Relaxed structures from a DFT study of these cases:
- a 2-atom Sb cluster on W(110)
- a single Sb adatom on W(110)
- a 3-atom Sb cluster on W(110)
- a 4-atom Sb cluster on W(110)
- a 5-atom Sb cluster on W(110)
- a 6-atom Sb cluster on W(110)

They can include metastable forms and reference structures, such as a clean host or a free molecule. Learned potentials proposed many of the starting structures, and made any amorphous part.

A slab (Sb4W96), relaxed in RPBE with the first 48 atoms held:
100
Lattice="11.0765 -7.8323 0 7.3843 10.443 0 0 0 25.4863" pbc="T T F"
W 7.384 -5.222 2.023
W 10.153 -5.222 2.023
W 3.692 -2.61 2.023
W 6.462 -2.61 2.023
W 9.231 -2.61 2.023
W 12 -2.61 2.023
W 0 0 2.023
W 2.769 0 2.023
W 5.538 0 2.023
W 8.307 0 2.023
W 11.076 0 2.023
W 13.846 0 2.023
W 1.846 2.61 2.023
W 4.615 2.61 2.023
W 7.384 2.61 2.023
W 10.153 2.61 2.023
W 12.923 2.61 2.023
W 15.692 2.61 2.023
W 3.693 5.222 2.023
W 6.462 5.222 2.023
W 9.231 5.222 2.023
W 12 5.222 2.023
W 5.538 7.832 2.023
W 8.307 7.832 2.023
W 9.231 -6.527 4.284
W 5.538 -3.916 4.284
W 8.307 -3.916 4.284
W 11.076 -3.916 4.284
W 1.846 -1.306 4.284
W 4.615 -1.306 4.284
W 7.384 -1.306 4.284
W 10.153 -1.306 4.284
W 12.923 -1.306 4.284
W 0.923 1.306 4.284
W 3.692 1.306 4.284
W 6.462 1.306 4.284
W 9.231 1.306 4.284
W 12 1.306 4.284
W 14.769 1.306 4.284
W 2.769 3.916 4.284
W 5.538 3.916 4.284
W 8.307 3.916 4.284
W 11.076 3.916 4.284
W 13.846 3.916 4.284
W 4.615 6.527 4.284
W 7.384 6.527 4.284
W 10.153 6.527 4.284
W 6.462 9.138 4.284
W 7.389 -5.215 6.548
W 10.157 -5.224 6.548
W 3.688 -2.607 6.55
W 6.457 -2.608 6.548
W 9.226 -2.617 6.548
W 11.994 -2.626 6.524
W 0.005 -0.002 6.55
W 2.769 0 6.547
W 5.533 0.002 6.55
W 8.295 -0.01 6.524
W 1.85 2.607 6.55
W 4.619 2.616 6.548
W 15.704 2.621 6.524
W 12.005 5.237 6.523
W 8.303 7.827 6.548
W 14.766 -2.605 6.569
W 11.074 -0.003 6.561
W 13.837 0.006 6.57
W 16.608 0.001 6.569
W 7.391 2.61 6.569
W 10.162 2.605 6.57
W 12.925 2.614 6.562
W 6.461 5.222 6.575
W 9.233 5.216 6.569
W 9.239 -6.527 8.716
W 5.535 -3.909 8.716
W 8.307 -3.916 8.732
W 11.079 -3.924 8.716
W 12.869 -1.37 8.744
W 1.848 -1.303 8.729
W 4.609 -1.301 8.732
W 7.376 -1.305 8.716
W 10.137 -1.328 8.713
W 9.188 1.233 8.744
W 0.929 1.301 8.733
W 3.691 1.303 8.729
W 6.442 1.301 8.727
W 14.812 1.377 8.745
W 2.772 3.897 8.727
W 5.539 3.917 8.743
W 13.862 3.939 8.713
W 11.13 3.981 8.744
W 7.384 6.527 8.743
W 10.151 6.546 8.727
W 6.48 9.142 8.727
W 8.305 3.918 8.807
W 4.617 6.525 8.807
W 12 1.305 8.873
Sb 13.717 0.091 10.922
Sb 10.282 2.521 10.921
Sb 13.088 0.552 13.773
Sb 10.928 2.086 13.773

A slab (Sb4W96), relaxed in PBEsol with the first 48 atoms held:
100
Lattice="10.9275 -7.7269 0 7.285 10.3025 0 0 0 25.1433" pbc="T T F"
W 7.285 -5.151 1.995
W 10.017 -5.151 1.995
W 3.643 -2.575 1.995
W 6.375 -2.575 1.995
W 9.106 -2.575 1.995
W 11.838 -2.575 1.995
W 0 0 1.995
W 2.732 0 1.995
W 5.464 0 1.995
W 8.195 0 1.995
W 10.927 0 1.995
W 13.659 0 1.995
W 1.821 2.575 1.995
W 4.553 2.575 1.995
W 7.285 2.575 1.995
W 10.017 2.575 1.995
W 12.749 2.575 1.995
W 15.481 2.575 1.995
W 3.643 5.151 1.995
W 6.375 5.151 1.995
W 9.106 5.151 1.995
W 11.838 5.151 1.995
W 5.464 7.727 1.995
W 8.195 7.727 1.995
W 9.106 -6.439 4.227
W 5.464 -3.863 4.227
W 8.195 -3.863 4.227
W 10.927 -3.863 4.227
W 1.821 -1.288 4.227
W 4.553 -1.288 4.227
W 7.285 -1.288 4.227
W 10.017 -1.288 4.227
W 12.749 -1.288 4.227
W 0.911 1.288 4.227
W 3.643 1.288 4.227
W 6.375 1.288 4.227
W 9.106 1.288 4.227
W 11.838 1.288 4.227
W 14.57 1.288 4.227
W 2.732 3.863 4.227
W 5.464 3.863 4.227
W 8.195 3.863 4.227
W 10.927 3.863 4.227
W 13.659 3.863 4.227
W 4.553 6.439 4.227
W 7.285 6.44 4.227
W 10.017 6.44 4.227
W 6.375 9.015 4.227
W 11.832 -2.591 6.431
W 8.183 -0.011 6.431
W 15.494 2.587 6.431
W 11.844 5.167 6.431
W 10.02 -5.154 6.457
W 7.289 -5.146 6.457
W 3.638 -2.572 6.458
W 6.371 -2.573 6.457
W 9.102 -2.581 6.457
W 14.569 -2.57 6.477
W 0.005 -0.002 6.458
W 2.732 0 6.455
W 5.459 0.002 6.458
W 10.925 -0.003 6.469
W 13.653 0.005 6.474
W 16.386 0 6.478
W 1.825 2.572 6.458
W 4.557 2.581 6.456
W 7.29 2.576 6.477
W 10.024 2.571 6.474
W 12.751 2.579 6.469
W 9.108 5.146 6.477
W 6.374 5.151 6.484
W 8.192 7.721 6.456
W 9.114 -6.439 8.6
W 5.461 -3.856 8.6
W 8.195 -3.863 8.614
W 10.93 -3.871 8.6
W 12.695 -1.353 8.619
W 1.823 -1.286 8.611
W 4.547 -1.283 8.614
W 7.277 -1.288 8.6
W 9.999 -1.312 8.597
W 9.062 1.216 8.619
W 0.917 1.284 8.614
W 3.641 1.286 8.611
W 6.354 1.284 8.612
W 14.614 1.36 8.619
W 2.735 3.843 8.611
W 5.465 3.864 8.627
W 10.981 3.929 8.619
W 13.677 3.888 8.597
W 7.284 6.438 8.627
W 10.014 6.46 8.612
W 6.395 9.019 8.612
W 15.479 -1.287 8.692
W 11.838 1.288 8.743
W 8.197 3.863 8.692
Sb 13.525 0.095 10.756
Sb 10.151 2.481 10.756
Sb 12.914 0.542 13.515
Sb 10.779 2.061 13.516

A slab (Sb5W96), relaxed in r2SCAN+rVV10 with the first 48 atoms held:
101
Lattice="10.9521 -7.7443 0 7.3014 10.3257 0 0 0 25.2" pbc="T T F"
W 7.301 -5.163 2
W 10.039 -5.163 2
W 3.651 -2.581 2
W 6.389 -2.581 2
W 9.127 -2.581 2
W 11.865 -2.581 2
W 0 0 2
W 2.738 0 2
W 5.476 0 2
W 8.214 0 2
W 10.952 0 2
W 13.69 0 2
W 1.825 2.581 2
W 4.563 2.581 2
W 7.301 2.581 2
W 10.039 2.581 2
W 12.778 2.581 2
W 15.516 2.581 2
W 3.651 5.163 2
W 6.389 5.163 2
W 9.127 5.163 2
W 11.865 5.163 2
W 5.476 7.744 2
W 8.214 7.744 2
W 9.127 -6.454 4.236
W 5.476 -3.872 4.236
W 8.214 -3.872 4.236
W 10.952 -3.872 4.236
W 1.825 -1.291 4.236
W 4.563 -1.291 4.236
W 7.301 -1.291 4.236
W 10.039 -1.291 4.236
W 12.778 -1.291 4.236
W 0.913 1.291 4.236
W 3.651 1.291 4.236
W 6.389 1.291 4.236
W 9.127 1.291 4.236
W 11.865 1.291 4.236
W 14.603 1.291 4.236
W 2.738 3.872 4.236
W 5.476 3.872 4.236
W 8.214 3.872 4.236
W 10.952 3.872 4.236
W 13.69 3.872 4.236
W 4.563 6.454 4.236
W 7.301 6.454 4.236
W 10.039 6.454 4.236
W 6.389 9.035 4.236
W 11.883 5.164 6.443
W 10.941 7.728 6.432
W 8.209 7.762 6.444
W 10.944 -7.737 6.471
W 7.311 -5.168 6.471
W 10.042 -5.16 6.468
W 6.379 -2.586 6.46
W 9.122 -2.577 6.488
W 11.869 -2.576 6.487
W 2.737 -0.01 6.46
W 5.479 0.004 6.488
W 8.201 -0.001 6.485
W 10.943 0.009 6.505
W 13.686 -0.006 6.49
W 16.425 0.001 6.486
W 1.831 2.579 6.488
W 4.566 2.569 6.485
W 7.303 2.583 6.502
W 10.04 2.591 6.471
W 12.78 2.579 6.486
W 15.513 2.578 6.469
W 3.662 5.157 6.506
W 6.398 5.167 6.471
W 9.13 5.167 6.472
W 11.853 -6.451 8.636
W 9.13 -6.449 8.64
W 8.22 -3.882 8.636
W 10.949 -3.876 8.632
W 4.52 -1.353 8.627
W 12.777 -1.291 8.645
W 14.596 1.281 8.632
W 17.321 1.313 8.642
W 11.004 3.937 8.629
W 13.718 3.86 8.642
W 12.794 6.428 8.6
W 7.345 6.524 8.63
W 10.053 6.472 8.594
W 9.097 9.042 8.6
W 13.668 -3.885 8.696
W 7.258 -1.359 8.688
W 10.035 -1.315 8.696
W 3.601 1.228 8.688
W 9.106 1.309 8.68
W 11.873 1.309 8.709
W 5.5 3.859 8.68
W 8.247 3.918 8.743
W 4.577 6.468 8.709
W 6.405 1.314 8.752
Sb 5.279 -0.271 10.948
Sb 8.407 -0.151 10.918
Sb 4.352 2.718 10.918
Sb 10.017 2.809 10.863
Sb 6.613 5.215 10.864

A slab (Sb5W96), relaxed in RPBE with the first 48 atoms held:
101
Lattice="11.0765 -7.8323 0 7.3843 10.443 0 0 0 25.4863" pbc="T T F"
W 7.384 -5.222 2.023
W 10.153 -5.222 2.023
W 3.692 -2.61 2.023
W 6.462 -2.61 2.023
W 9.231 -2.61 2.023
W 12 -2.61 2.023
W 0 0 2.023
W 2.769 0 2.023
W 5.538 0 2.023
W 8.307 0 2.023
W 11.076 0 2.023
W 13.846 0 2.023
W 1.846 2.61 2.023
W 4.615 2.61 2.023
W 7.384 2.61 2.023
W 10.153 2.61 2.023
W 12.923 2.61 2.023
W 15.692 2.61 2.023
W 3.693 5.222 2.023
W 6.462 5.222 2.023
W 9.231 5.222 2.023
W 12 5.222 2.023
W 5.538 7.832 2.023
W 8.307 7.832 2.023
W 9.231 -6.527 4.284
W 5.538 -3.916 4.284
W 8.307 -3.916 4.284
W 11.076 -3.916 4.284
W 1.846 -1.306 4.284
W 4.615 -1.306 4.284
W 7.384 -1.306 4.284
W 10.153 -1.306 4.284
W 12.923 -1.306 4.284
W 0.923 1.306 4.284
W 3.692 1.306 4.284
W 6.462 1.306 4.284
W 9.231 1.306 4.284
W 12 1.306 4.284
W 14.769 1.306 4.284
W 2.769 3.916 4.284
W 5.538 3.916 4.284
W 8.307 3.916 4.284
W 11.076 3.916 4.284
W 13.846 3.916 4.284
W 4.615 6.527 4.284
W 7.384 6.527 4.284
W 10.153 6.527 4.284
W 6.462 9.138 4.284
W 11.07 -7.825 6.544
W 7.394 -5.225 6.543
W 10.156 -5.218 6.541
W 6.45 -2.614 6.532
W 2.77 -0.012 6.532
W 10.152 2.622 6.545
W 15.689 2.606 6.543
W 6.473 5.224 6.544
W 9.233 5.225 6.547
W 12.017 5.224 6.514
W 8.303 7.85 6.514
W 11.064 7.815 6.503
W 9.224 -2.605 6.561
W 12.004 -2.605 6.561
W 5.542 0.005 6.562
W 8.293 -0.001 6.558
W 11.066 0.01 6.579
W 13.841 -0.007 6.564
W 16.613 0 6.559
W 1.853 2.607 6.561
W 4.619 2.597 6.558
W 7.387 2.614 6.578
W 12.924 2.609 6.559
W 3.705 5.215 6.579
W 9.234 -6.522 8.729
W 11.989 -6.527 8.727
W 8.31 -3.927 8.727
W 11.073 -3.92 8.725
W 4.573 -1.365 8.721
W 12.922 -1.306 8.737
W 14.763 1.297 8.726
W 17.52 1.327 8.731
W 13.872 3.907 8.731
W 11.126 3.981 8.722
W 10.167 6.546 8.686
W 12.936 6.503 8.689
W 7.429 6.595 8.722
W 9.203 9.143 8.689
W 13.821 -3.927 8.789
W 7.343 -1.374 8.783
W 10.152 -1.332 8.789
W 3.642 1.244 8.783
W 6.478 1.329 8.848
W 9.209 1.324 8.777
W 12.012 1.323 8.8
W 5.563 3.902 8.777
W 8.34 3.962 8.846
W 4.628 6.544 8.8
Sb 8.519 -0.166 11.047
Sb 4.386 2.757 11.047
Sb 10.143 2.837 10.993
Sb 6.68 5.287 10.993
Sb 5.338 -0.28 11.078

A slab (Sb5W96), relaxed in PBEsol with the first 48 atoms held:
101
Lattice="10.9275 -7.7269 0 7.285 10.3025 0 0 0 25.1433" pbc="T T F"
W 7.285 -5.151 1.995
W 10.017 -5.151 1.995
W 3.643 -2.575 1.995
W 6.375 -2.575 1.995
W 9.106 -2.575 1.995
W 11.838 -2.575 1.995
W 0 0 1.995
W 2.732 0 1.995
W 5.464 0 1.995
W 8.195 0 1.995
W 10.927 0 1.995
W 13.659 0 1.995
W 1.821 2.575 1.995
W 4.553 2.575 1.995
W 7.285 2.575 1.995
W 10.017 2.575 1.995
W 12.749 2.575 1.995
W 15.481 2.575 1.995
W 3.643 5.151 1.995
W 6.375 5.151 1.995
W 9.106 5.151 1.995
W 11.838 5.151 1.995
W 5.464 7.727 1.995
W 8.195 7.727 1.995
W 9.106 -6.439 4.227
W 5.464 -3.863 4.227
W 8.195 -3.863 4.227
W 10.927 -3.863 4.227
W 1.821 -1.288 4.227
W 4.553 -1.288 4.227
W 7.285 -1.288 4.227
W 10.017 -1.288 4.227
W 12.749 -1.288 4.227
W 0.911 1.288 4.227
W 3.643 1.288 4.227
W 6.375 1.288 4.227
W 9.106 1.288 4.227
W 11.838 1.288 4.227
W 14.57 1.288 4.227
W 2.732 3.863 4.227
W 5.464 3.863 4.227
W 8.195 3.863 4.227
W 10.927 3.863 4.227
W 13.659 3.863 4.227
W 4.553 6.439 4.227
W 7.285 6.44 4.227
W 10.017 6.44 4.227
W 6.375 9.015 4.227
W 6.364 -2.579 6.442
W 2.732 -0.011 6.442
W 10.017 2.587 6.45
W 6.385 5.155 6.449
W 11.855 5.153 6.425
W 8.192 7.744 6.426
W 10.915 7.71 6.415
W 10.921 -7.72 6.454
W 7.294 -5.155 6.454
W 10.02 -5.147 6.45
W 9.101 -2.571 6.47
W 11.842 -2.57 6.471
W 5.467 0.005 6.468
W 8.182 -0.002 6.462
W 10.919 0.009 6.487
W 13.655 -0.006 6.475
W 16.388 0 6.468
W 1.827 2.573 6.47
W 4.556 2.562 6.462
W 7.288 2.579 6.483
W 12.75 2.573 6.468
W 15.477 2.571 6.452
W 3.653 5.146 6.487
W 9.109 5.155 6.457
W 9.108 -6.436 8.611
W 11.826 -6.438 8.613
W 8.2 -3.874 8.613
W 10.924 -3.868 8.612
W 4.511 -1.347 8.601
W 12.748 -1.288 8.624
W 9.087 1.303 8.643
W 14.565 1.28 8.611
W 17.284 1.309 8.615
W 5.485 3.851 8.643
W 10.976 3.926 8.6
W 13.685 3.854 8.615
W 12.763 6.415 8.576
W 7.327 6.505 8.6
W 10.03 6.458 8.575
W 9.079 9.021 8.577
W 13.636 -3.873 8.672
W 7.245 -1.354 8.658
W 10.015 -1.313 8.672
W 3.594 1.229 8.658
W 6.39 1.31 8.721
W 11.848 1.307 8.684
W 8.227 3.907 8.722
W 4.567 6.455 8.684
Sb 9.987 2.786 10.83
Sb 6.584 5.192 10.83
Sb 5.281 -0.253 10.914
Sb 8.395 -0.145 10.884
Sb 4.347 2.719 10.884

A slab (Sb6W96), relaxed in r2SCAN+rVV10 with the first 48 atoms held:
102
Lattice="10.9521 -7.7443 0 7.3014 10.3257 0 0 0 25.2" pbc="T T F"
W 7.301 -5.163 2
W 10.039 -5.163 2
W 3.651 -2.581 2
W 6.389 -2.581 2
W 9.127 -2.581 2
W 11.865 -2.581 2
W 0 0 2
W 2.738 0 2
W 5.476 0 2
W 8.214 0 2
W 10.952 0 2
W 13.69 0 2
W 1.825 2.581 2
W 4.563 2.581 2
W 7.301 2.581 2
W 10.039 2.581 2
W 12.778 2.581 2
W 15.516 2.581 2
W 3.651 5.163 2
W 6.389 5.163 2
W 9.127 5.163 2
W 11.865 5.163 2
W 5.476 7.744 2
W 8.214 7.744 2
W 9.127 -6.454 4.236
W 5.476 -3.872 4.236
W 8.214 -3.872 4.236
W 10.952 -3.872 4.236
W 1.825 -1.291 4.236
W 4.563 -1.291 4.236
W 7.301 -1.291 4.236
W 10.039 -1.291 4.236
W 12.778 -1.291 4.236
W 0.913 1.291 4.236
W 3.651 1.291 4.236
W 6.389 1.291 4.236
W 9.127 1.291 4.236
W 11.865 1.291 4.236
W 14.603 1.291 4.236
W 2.738 3.872 4.236
W 5.476 3.872 4.236
W 8.214 3.872 4.236
W 10.952 3.872 4.236
W 13.69 3.872 4.236
W 4.563 6.454 4.236
W 7.301 6.454 4.236
W 10.039 6.454 4.236
W 6.389 9.035 4.236
W 8.219 0.015 6.444
W 10.027 2.572 6.444
W 3.65 5.163 6.427
W 10.947 -7.74 6.453
W 7.297 -5.16 6.513
W 10.041 -5.146 6.492
W 3.656 -2.586 6.502
W 6.398 -2.581 6.478
W 9.133 -2.57 6.476
W 11.868 -2.585 6.476
W 2.74 -0.004 6.496
W 5.472 0.003 6.486
W 10.958 -0.005 6.467
W 13.694 -0.002 6.476
W 1.833 2.579 6.467
W 4.561 2.579 6.476
W 7.295 2.586 6.466
W 12.769 2.572 6.476
W 15.5 2.575 6.492
W 6.39 5.166 6.476
W 9.123 5.166 6.486
W 11.867 5.154 6.478
W 5.481 7.738 6.467
W 8.218 7.744 6.496
W 11.857 -6.461 8.645
W 10.053 -1.299 8.623
W 12.772 -1.286 8.631
W 7.352 -1.224 8.632
W 6.378 1.31 8.635
W 9.122 1.294 8.596
W 11.877 1.281 8.623
W 17.346 1.301 8.645
W 10.906 3.802 8.632
W 2.788 3.94 8.621
W 5.489 3.863 8.631
W 8.192 3.876 8.635
W 4.516 6.384 8.621
W 9.119 -6.448 8.693
W 5.462 -3.863 8.704
W 8.257 -3.817 8.728
W 10.975 -3.843 8.696
W 1.857 -1.313 8.67
W 4.56 -1.269 8.69
W 3.67 1.292 8.713
W 14.583 1.26 8.696
W 13.652 3.813 8.729
W 7.306 6.435 8.713
W 10.017 6.45 8.69
Sb 1.977 2.598 10.826
Sb 5.51 7.597 10.826
Sb 10.564 -7.47 10.929
Sb 6.48 -2.408 10.875
Sb 11.73 5.02 10.876
Sb 7.797 -5.512 10.96

A slab (Sb6W96), relaxed in r2SCAN+rVV10 with the first 48 atoms held:
102
Lattice="10.9521 -7.7443 0 7.3014 10.3257 0 0 0 25.2" pbc="T T F"
W 7.301 -5.163 2
W 10.039 -5.163 2
W 3.651 -2.581 2
W 6.389 -2.581 2
W 9.127 -2.581 2
W 11.865 -2.581 2
W 0 0 2
W 2.738 0 2
W 5.476 0 2
W 8.214 0 2
W 10.952 0 2
W 13.69 0 2
W 1.825 2.581 2
W 4.563 2.581 2
W 7.301 2.581 2
W 10.039 2.581 2
W 12.778 2.581 2
W 15.516 2.581 2
W 3.651 5.163 2
W 6.389 5.163 2
W 9.127 5.163 2
W 11.865 5.163 2
W 5.476 7.744 2
W 8.214 7.744 2
W 9.127 -6.454 4.236
W 5.476 -3.872 4.236
W 8.214 -3.872 4.236
W 10.952 -3.872 4.236
W 1.825 -1.291 4.236
W 4.563 -1.291 4.236
W 7.301 -1.291 4.236
W 10.039 -1.291 4.236
W 12.778 -1.291 4.236
W 0.913 1.291 4.236
W 3.651 1.291 4.236
W 6.389 1.291 4.236
W 9.127 1.291 4.236
W 11.865 1.291 4.236
W 14.603 1.291 4.236
W 2.738 3.872 4.236
W 5.476 3.872 4.236
W 8.214 3.872 4.236
W 10.952 3.872 4.236
W 13.69 3.872 4.236
W 4.563 6.454 4.236
W 7.301 6.454 4.236
W 10.039 6.454 4.236
W 6.389 9.035 4.236
W 6.387 -2.565 6.437
W 9.124 -2.604 6.438
W 2.745 0.014 6.449
W 7.299 -5.151 6.465
W 10.045 -5.17 6.471
W 12.776 -5.158 6.469
W 3.645 -2.572 6.484
W 11.856 -2.582 6.482
W 14.588 -2.587 6.456
W 0.017 -0.003 6.472
W 5.475 0.008 6.467
W 8.215 -0.015 6.456
W 10.95 0.005 6.476
W 13.678 -0.001 6.503
W 4.564 2.581 6.469
W 7.309 2.568 6.483
W 10.046 2.566 6.488
W 12.777 2.597 6.506
W 15.526 2.591 6.491
W 6.379 5.154 6.473
W 9.123 5.158 6.508
W 11.865 5.17 6.473
W 5.482 7.744 6.504
W 8.209 7.733 6.504
W 9.155 -6.444 8.632
W 8.228 -3.869 8.595
W 10.965 -3.881 8.646
W 5.504 -3.802 8.619
W 13.688 -3.848 8.622
W 4.562 -1.269 8.633
W 7.283 -1.3 8.59
W 9.995 -1.348 8.624
W 0.922 1.298 8.624
W 3.64 1.295 8.62
W 6.381 1.285 8.639
W 5.481 3.849 8.624
W 15.465 -1.352 8.659
W 12.76 -1.298 8.692
W 1.871 -1.236 8.654
W 9.082 1.212 8.694
W 14.63 1.314 8.713
W 8.18 3.84 8.681
W 10.932 3.888 8.698
W 13.729 3.939 8.716
W 7.261 6.362 8.717
W 10.046 6.469 8.738
W 6.445 9.09 8.716
W 11.88 1.31 8.753
Sb 10.826 -0.249 10.913
Sb 16.061 0.095 10.893
Sb 9.75 2.704 10.921
Sb 11.99 5.353 10.883
Sb 8.387 7.728 10.861
Sb 13.4 2.299 10.972

A slab (Sb6W96), relaxed in RPBE with the first 48 atoms held:
102
Lattice="11.0765 -7.8323 0 7.3843 10.443 0 0 0 25.4863" pbc="T T F"
W 7.384 -5.222 2.023
W 10.153 -5.222 2.023
W 3.692 -2.61 2.023
W 6.462 -2.61 2.023
W 9.231 -2.61 2.023
W 12 -2.61 2.023
W 0 0 2.023
W 2.769 0 2.023
W 5.538 0 2.023
W 8.307 0 2.023
W 11.076 0 2.023
W 13.846 0 2.023
W 1.846 2.61 2.023
W 4.615 2.61 2.023
W 7.384 2.61 2.023
W 10.153 2.61 2.023
W 12.923 2.61 2.023
W 15.692 2.61 2.023
W 3.693 5.222 2.023
W 6.462 5.222 2.023
W 9.231 5.222 2.023
W 12 5.222 2.023
W 5.538 7.832 2.023
W 8.307 7.832 2.023
W 9.231 -6.527 4.284
W 5.538 -3.916 4.284
W 8.307 -3.916 4.284
W 11.076 -3.916 4.284
W 1.846 -1.306 4.284
W 4.615 -1.306 4.284
W 7.384 -1.306 4.284
W 10.153 -1.306 4.284
W 12.923 -1.306 4.284
W 0.923 1.306 4.284
W 3.692 1.306 4.284
W 6.462 1.306 4.284
W 9.231 1.306 4.284
W 12 1.306 4.284
W 14.769 1.306 4.284
W 2.769 3.916 4.284
W 5.538 3.916 4.284
W 8.307 3.916 4.284
W 11.076 3.916 4.284
W 13.846 3.916 4.284
W 4.615 6.527 4.284
W 7.384 6.527 4.284
W 10.153 6.527 4.284
W 6.462 9.138 4.284
W 11.069 -7.827 6.524
W 6.472 -2.609 6.549
W 9.236 -2.599 6.549
W 14.767 -2.61 6.495
W 8.312 0.016 6.515
W 11.083 -0.005 6.541
W 1.853 2.607 6.541
W 7.377 2.616 6.539
W 10.14 2.601 6.515
W 12.913 2.601 6.549
W 6.462 5.226 6.55
W 12.002 5.211 6.549
W 5.544 7.827 6.541
W 7.379 -5.218 6.587
W 10.155 -5.205 6.568
W 3.7 -2.616 6.573
W 12.002 -2.615 6.55
W 2.77 -0.004 6.571
W 5.535 0.003 6.56
W 13.851 -0.001 6.551
W 4.611 2.609 6.55
W 15.677 2.604 6.568
W 9.226 5.224 6.56
W 8.312 7.833 6.571
W 11.989 -6.538 8.746
W 10.167 -1.314 8.715
W 12.918 -1.302 8.723
W 7.433 -1.239 8.726
W 6.451 1.325 8.726
W 9.226 1.309 8.684
W 12.012 1.296 8.715
W 17.545 1.319 8.746
W 11.03 3.848 8.726
W 5.549 3.908 8.724
W 8.285 3.919 8.726
W 2.817 3.984 8.714
W 4.567 6.459 8.714
W 9.219 -6.519 8.785
W 5.521 -3.904 8.791
W 8.347 -3.861 8.827
W 11.096 -3.886 8.789
W 1.883 -1.332 8.756
W 4.615 -1.281 8.784
W 3.713 1.302 8.804
W 14.747 1.277 8.789
W 13.807 3.86 8.827
W 7.394 6.508 8.804
W 10.13 6.519 8.784
Sb 6.562 -2.452 11.002
Sb 2.03 2.613 10.957
Sb 11.883 5.074 11.002
Sb 5.596 7.658 10.957
Sb 10.66 -7.538 11.067
Sb 7.912 -5.594 11.097

A slab (Sb6W96), relaxed in PBEsol with the first 48 atoms held:
102
Lattice="10.9275 -7.7269 0 7.285 10.3025 0 0 0 25.1433" pbc="T T F"
W 7.285 -5.151 1.995
W 10.017 -5.151 1.995
W 3.643 -2.575 1.995
W 6.375 -2.575 1.995
W 9.106 -2.575 1.995
W 11.838 -2.575 1.995
W 0 0 1.995
W 2.732 0 1.995
W 5.464 0 1.995
W 8.195 0 1.995
W 10.927 0 1.995
W 13.659 0 1.995
W 1.821 2.575 1.995
W 4.553 2.575 1.995
W 7.285 2.575 1.995
W 10.017 2.575 1.995
W 12.749 2.575 1.995
W 15.481 2.575 1.995
W 3.643 5.151 1.995
W 6.375 5.151 1.995
W 9.106 5.151 1.995
W 11.838 5.151 1.995
W 5.464 7.727 1.995
W 8.195 7.727 1.995
W 9.106 -6.439 4.227
W 5.464 -3.863 4.227
W 8.195 -3.863 4.227
W 10.927 -3.863 4.227
W 1.821 -1.288 4.227
W 4.553 -1.288 4.227
W 7.285 -1.288 4.227
W 10.017 -1.288 4.227
W 12.749 -1.288 4.227
W 0.911 1.288 4.227
W 3.643 1.288 4.227
W 6.375 1.288 4.227
W 9.106 1.288 4.227
W 11.838 1.288 4.227
W 14.57 1.288 4.227
W 2.732 3.863 4.227
W 5.464 3.863 4.227
W 8.195 3.863 4.227
W 10.927 3.863 4.227
W 13.659 3.863 4.227
W 4.553 6.439 4.227
W 7.285 6.44 4.227
W 10.017 6.44 4.227
W 6.375 9.015 4.227
W 10.922 -7.723 6.427
W 14.568 -2.575 6.406
W 8.2 0.015 6.427
W 1.829 2.573 6.447
W 10.004 2.567 6.427
W 5.468 7.721 6.447
W 7.28 -5.147 6.493
W 10.018 -5.135 6.475
W 3.648 -2.58 6.484
W 6.385 -2.572 6.453
W 9.112 -2.564 6.46
W 11.84 -2.579 6.461
W 2.734 -0.005 6.481
W 5.459 0.004 6.471
W 10.933 -0.004 6.454
W 13.663 -0.001 6.461
W 4.55 2.574 6.46
W 7.279 2.58 6.45
W 12.74 2.566 6.46
W 15.466 2.569 6.475
W 11.838 5.14 6.453
W 6.375 5.155 6.46
W 9.101 5.154 6.471
W 8.201 7.726 6.481
W 1.856 -1.313 8.647
W 10.03 -1.298 8.602
W 12.74 -1.282 8.611
W 7.329 -1.224 8.606
W 0.902 1.273 8.614
W 6.363 1.307 8.612
W 9.103 1.29 8.57
W 11.852 1.279 8.602
W 10.882 3.8 8.606
W 2.779 3.93 8.591
W 5.476 3.855 8.61
W 8.174 3.868 8.612
W 4.507 6.372 8.591
W 6.385 9.028 8.614
W 9.097 -6.433 8.657
W 5.445 -3.85 8.654
W 8.234 -3.812 8.705
W 10.949 -3.837 8.676
W 4.554 -1.262 8.67
W 3.661 1.288 8.689
W 14.552 1.259 8.676
W 13.623 3.81 8.705
W 7.291 6.422 8.689
W 9.993 6.429 8.67
Sb 6.48 -2.46 10.841
Sb 1.961 2.584 10.794
Sb 11.764 5.014 10.841
Sb 5.502 7.593 10.794
Sb 10.527 -7.444 10.902
Sb 7.814 -5.526 10.94
